Relaxed structures: Sr2AuO2Cl

In Sr2AuO2Cl, every Cl atom was replaced by F or Br. Each began in the structure of Sr2AuO2Cl, and the atoms and the lattice relaxed within its symmetry.

Sr2AuO2F (R-3m), unstable to distortion according to a learned potential, relaxed in PBEsol (Quantum ESPRESSO):
{"group": "R-3m", "cell": {"a": 3.954, "c": 25.034}, "sites": [["Au", "3a", 0, 0, 0], ["F", "3b", 0, 0, 0.5], ["O", "6c", 0, 0, 0.0799], ["Sr", "6c", 0, 0, 0.2299]]}

Sr2AuO2Br (R-3m), relaxed in PBEsol (Quantum ESPRESSO):
{"group": "R-3m", "cell": {"a": 4.038, "c": 28.802}, "sites": [["Au", "3a", 0, 0, 0], ["Br", "3b", 0, 0, 0.5], ["O", "6c", 0, 0, 0.0695], ["Sr", "6c", 0, 0, 0.2448]]}

Sr2AuO2Br (R-3m), held on the lattice of Sr2AuO2Cl, relaxed in r2SCAN (VASP):
{"group": "R-3m", "cell": {"a": 4.051, "c": 28.212}, "sites": [["Au", "3a", 0, 0, 0], ["Br", "3b", 0, 0, 0.5], ["O", "6c", 0, 0, 0.0708], ["Sr", "6c", 0, 0, 0.2441]]}

Sr2AuO2Br (R-3m), held on the lattice of Sr2AuO2Cl, relaxed in PBEsol (Quantum ESPRESSO):
{"group": "R-3m", "cell": {"a": 4.012, "c": 27.934}, "sites": [["Au", "3a", 0, 0, 0], ["Br", "3b", 0, 0, 0.5], ["O", "6c", 0, 0, 0.0712], ["Sr", "6c", 0, 0, 0.2439]]}
